Relaxed structures: Pmn21 Cu2MgSiS4(010) on I4/mmm Bi2O2Se(101)

2 cells of Cu2MgSiS4(010) on 4 of Bi2O2Se(101), with [100] along [010]; the film is strained by +4.2% and +3.5% in the plane and −3.2% along its normal. The learned potential PET-MAD placed the film on the substrate, for up to three pairs of terminations. DFT then relaxed up to 6 Å on each side of the interface, with the rest of the substrate held and the rest of the film rigid, and the same atoms of each slab alone.

The interface (48 Bi, 24 Cu, 12 Mg, 48 O, 48 S, 24 Se and 12 Si atoms), relaxed in r2SCAN+rVV10:
216
Lattice="-7.769 0 0 0 -12.8263 0 0 0 53.76" pbc="T T F"
Bi -3.9 -11.469 7.219
Bi -0.015 -11.469 7.219
Bi -5.842 -5.055 7.219
Bi -1.958 -5.055 7.219
O -5.828 -10.233 7.395
O -1.944 -10.233 7.395
O -3.886 -3.82 7.395
O -0.001 -3.82 7.395
Se -7.763 -6.99 8.319
Se -3.879 -6.99 8.319
Se -5.821 -0.577 8.319
Se -1.937 -0.577 8.319
O -3.885 -10.595 9.198
O -0.001 -10.595 9.198
O -5.827 -4.182 9.198
O -1.943 -4.182 9.198
Bi -5.829 -9.4 9.407
Bi -1.945 -9.4 9.407
Bi -3.887 -2.987 9.407
Bi -0.003 -2.987 9.407
Bi -3.885 -12.366 10.793
Bi -0.001 -12.366 10.793
Bi -5.828 -5.953 10.793
Bi -1.943 -5.953 10.793
O -5.827 -11.072 11.078
O -1.942 -11.072 11.078
O -3.884 -4.659 11.078
O 0 -4.659 11.078
Se -3.885 -8.121 11.999
Se 0 -8.121 11.999
Se -5.827 -1.707 11.999
Se -1.942 -1.707 11.999
O -3.885 -11.621 12.925
O 0 -11.621 12.925
O -5.827 -5.208 12.925
O -1.942 -5.208 12.925
Bi -5.827 -10.419 13.307
Bi -1.942 -10.419 13.307
Bi -3.885 -4.006 13.307
Bi 0 -4.006 13.307
Bi -5.827 -6.998 14.394
Bi -1.942 -6.998 14.394
Bi -3.885 -0.585 14.394
Bi 0 -0.585 14.394
O -5.827 -12.21 14.776
O -1.942 -12.21 14.776
O -3.885 -5.796 14.776
O 0 -5.796 14.776
Se -3.885 -9.297 15.701
Se 0 -9.297 15.701
Se -5.827 -2.884 15.701
Se -1.942 -2.884 15.701
O -3.885 -12.798 16.627
O 0 -12.798 16.627
O -5.827 -6.384 16.627
O -1.942 -6.384 16.627
Bi -5.827 -11.596 17.009
Bi -1.942 -11.596 17.009
Bi -3.885 -5.183 17.009
Bi 0 -5.183 17.009
Bi -5.827 -8.175 18.096
Bi -1.942 -8.175 18.096
Bi -3.885 -1.762 18.096
Bi 0 -1.762 18.096
O -3.885 -6.973 18.478
O 0 -6.973 18.478
O -5.827 -0.56 18.478
O -1.942 -0.56 18.478
Se -3.885 -10.473 19.403
Se 0 -10.473 19.403
Se -5.827 -4.06 19.403
Se -1.942 -4.06 19.403
O -5.827 -7.561 20.329
O -1.942 -7.561 20.329
O -3.885 -1.148 20.329
O 0 -1.148 20.329
Bi -5.827 -12.772 20.711
Bi -1.942 -12.772 20.711
Bi -3.885 -6.359 20.711
Bi 0 -6.359 20.711
Bi -5.827 -9.351 21.798
Bi -1.942 -9.351 21.798
Bi -3.885 -2.938 21.798
Bi 0 -2.938 21.798
O -3.885 -8.149 22.18
O 0 -8.149 22.18
O -5.827 -1.736 22.18
O -1.942 -1.736 22.18
Se -3.886 -11.683 23.049
Se -0.001 -11.683 23.048
Se -5.828 -5.215 23.109
Se -1.943 -5.231 23.09
O -5.827 -8.651 24.015
O -1.942 -8.655 24.01
O -3.884 -2.324 24.081
O -0.003 -2.325 24.081
Bi -3.879 -7.354 24.293
Bi -0.002 -7.354 24.293
Bi -5.824 -1.002 24.293
Bi -1.94 -1.015 24.287
Bi -1.942 -10.297 25.64
Bi -5.827 -10.29 25.655
O -3.884 -9.144 25.871
O 0 -9.144 25.871
Bi -7.766 -3.858 25.913
Bi -3.885 -3.858 25.913
O -5.826 -2.688 26.073
O -1.942 -2.697 26.06
Se -7.743 -12.737 26.637
Se -3.912 -12.737 26.637
Se -1.944 -6.383 26.762
Se -5.828 -6.332 26.87
O -1.943 -9.554 27.671
O -5.827 -9.538 27.693
Bi -3.869 -8.303 27.899
Bi -0.013 -8.303 27.899
Bi -1.941 -1.543 27.918
O -7.754 -2.962 27.995
O -3.902 -2.963 27.995
Bi -5.826 -1.603 27.954
Cu -3.836 -3.473 30.028
Cu -0.052 -3.473 30.028
S -3.689 -5.769 30.137
S -0.198 -5.769 30.136
S -3.701 -12.177 30.24
S -0.186 -12.177 30.239
Cu -3.803 -9.969 30.634
Cu -0.086 -9.97 30.633
S -1.944 -8.717 30.979
S -1.944 -2.309 30.98
Si -1.944 -6.482 31.123
S -5.829 -2.719 31.14
S -5.829 -9.061 31.204
Mg -5.828 -6.473 31.195
Si -1.943 -0.119 31.209
Mg -5.828 -0.184 31.318
Mg -1.945 -9.804 33.227
S -1.943 -5.895 33.185
Mg -1.945 -3.395 33.178
Si -5.829 -3.341 33.213
S -1.943 -12.324 33.252
Si -5.829 -9.723 33.274
S -5.828 -5.496 33.44
S -5.828 -11.88 33.489
S -7.58 -8.905 34.228
S -4.078 -8.902 34.226
Cu -7.743 -6.583 34.192
Cu -3.913 -6.579 34.193
S -7.572 -2.518 34.2
S -4.087 -2.515 34.199
Cu -7.724 -0.204 34.209
Cu -3.932 -0.202 34.209
S -3.696 -12.106 36.334
S -0.18 -12.114 36.338
S -3.696 -5.692 36.334
S -0.18 -5.701 36.338
Cu -3.891 -9.762 36.387
Cu -0.029 -9.786 36.383
Cu -0.029 -3.372 36.383
Cu -3.891 -3.349 36.387
S -1.945 -8.691 37.137
S -1.945 -2.277 37.137
Si -1.939 -6.521 37.287
Si -1.939 -0.108 37.287
S -5.84 -9.066 37.429
Mg -5.82 -6.544 37.401
S -5.84 -2.652 37.429
Mg -5.82 -0.131 37.401
S -1.955 -12.272 39.321
S -1.955 -5.859 39.321
Mg -1.937 -9.748 39.355
Mg -1.937 -3.335 39.355
Si -5.824 -9.725 39.464
Si -5.824 -3.312 39.464
S -5.832 -11.894 39.616
S -5.832 -5.481 39.616
S -7.581 -8.901 40.418
S -4.067 -8.903 40.416
Cu -3.915 -6.575 40.367
Cu -0.009 -6.561 40.366
S -7.581 -2.488 40.418
S -4.067 -2.49 40.416
Cu -3.915 -0.162 40.367
Cu -0.009 -0.148 40.366
S -3.696 -12.117 42.519
S -0.187 -12.116 42.521
S -3.696 -5.704 42.519
S -0.187 -5.702 42.521
Cu -3.869 -9.794 42.56
Cu -0.014 -9.79 42.564
Cu -3.869 -3.381 42.56
Cu -0.014 -3.377 42.564
S -1.942 -8.697 43.277
S -1.942 -2.284 43.277
Si -1.942 -6.54 43.468
Si -1.942 -0.126 43.468
S -5.826 -9.109 43.572
Mg -5.826 -6.583 43.57
S -5.826 -2.696 43.572
Mg -5.826 -0.17 43.57
S -1.943 -12.287 45.523
Mg -1.939 -9.732 45.526
S -1.943 -5.874 45.523
Mg -1.939 -3.319 45.526
Si -5.824 -9.722 45.645
Si -5.824 -3.309 45.645
S -5.828 -11.922 45.844
S -5.828 -5.509 45.844
Cu -7.679 -6.796 46.013
Cu -3.973 -6.792 46.008
Cu -7.679 -0.383 46.013
Cu -3.973 -0.379 46.008
S -7.58 -8.954 46.595
S -4.069 -8.951 46.595
S -7.58 -2.54 46.595
S -4.069 -2.538 46.595

The strained slab of Pmn21 Cu2MgSiS4(010) alone (24 Cu, 12 Mg, 48 S and 12 Si atoms), relaxed in r2SCAN+rVV10:
96
Lattice="-7.769 0 0 0 -12.8263 0 0 0 30.24" pbc="T T F"
S -3.701 -12.119 6.893
S -0.187 -12.12 6.893
S -3.702 -5.706 6.892
S -0.188 -5.707 6.893
Cu -3.799 -9.952 7.454
Cu -0.093 -9.953 7.453
Cu -3.8 -3.539 7.453
Cu -0.093 -3.54 7.453
S -1.945 -8.682 7.66
S -1.946 -2.269 7.659
Si -1.945 -6.468 7.848
Si -1.944 -0.056 7.849
S -5.83 -9.036 7.961
Mg -5.829 -6.483 7.961
S -5.831 -2.623 7.961
Mg -5.828 -0.07 7.961
S -1.943 -12.288 9.919
Mg -1.945 -9.761 9.921
S -1.943 -5.875 9.919
Mg -1.945 -3.348 9.921
Si -5.83 -9.703 10.021
Si -5.83 -3.29 10.02
S -5.829 -11.864 10.2
S -5.829 -5.451 10.2
Cu -7.747 -6.556 10.938
Cu -3.909 -6.553 10.939
Cu -7.747 -0.143 10.938
Cu -3.909 -0.14 10.939
S -7.584 -8.881 10.972
S -4.075 -8.878 10.97
S -7.584 -2.468 10.972
S -4.076 -2.465 10.97
S -3.697 -12.069 13.079
S -0.181 -12.078 13.082
Cu -3.893 -9.726 13.131
Cu -0.03 -9.749 13.127
S -3.697 -5.656 13.079
S -0.181 -5.665 13.082
Cu -3.893 -3.313 13.131
Cu -0.03 -3.336 13.127
S -1.946 -8.655 13.882
S -1.946 -2.241 13.882
Si -1.941 -6.485 14.031
Si -1.941 -0.072 14.031
Mg -5.821 -6.508 14.145
Mg -5.821 -0.095 14.145
S -5.841 -9.029 14.173
S -5.841 -2.616 14.173
S -1.956 -12.236 16.066
Mg -1.938 -9.712 16.099
S -1.956 -5.823 16.066
Mg -1.938 -3.299 16.099
Si -5.825 -9.689 16.209
Si -5.825 -3.276 16.209
S -5.833 -11.858 16.36
S -5.833 -5.444 16.36
Cu -3.916 -6.539 17.112
Cu -0.011 -6.525 17.11
Cu -3.916 -0.126 17.112
Cu -0.011 -0.112 17.11
S -7.583 -8.865 17.162
S -4.068 -8.867 17.16
S -7.583 -2.452 17.162
S -4.068 -2.454 17.16
S -3.697 -12.081 19.263
S -0.188 -12.079 19.265
Cu -3.87 -9.758 19.304
Cu -0.015 -9.754 19.308
S -3.697 -5.667 19.263
S -0.188 -5.666 19.265
Cu -3.87 -3.345 19.304
Cu -0.015 -3.341 19.308
S -1.944 -8.661 20.022
S -1.944 -2.248 20.022
Si -1.943 -6.504 20.212
Si -1.943 -0.09 20.212
S -5.827 -9.073 20.316
Mg -5.827 -6.547 20.314
S -5.827 -2.66 20.316
Mg -5.827 -0.134 20.314
S -1.944 -12.251 22.268
Mg -1.94 -9.696 22.27
S -1.944 -5.838 22.268
Mg -1.94 -3.283 22.27
Si -5.825 -9.686 22.39
Si -5.825 -3.273 22.39
S -5.829 -11.886 22.588
S -5.829 -5.473 22.588
Cu -7.68 -6.76 22.758
Cu -3.974 -6.756 22.752
Cu -7.68 -0.346 22.758
Cu -3.974 -0.342 22.752
S -7.581 -8.917 23.339
S -4.07 -8.915 23.339
S -7.581 -2.504 23.339
S -4.07 -2.502 23.339
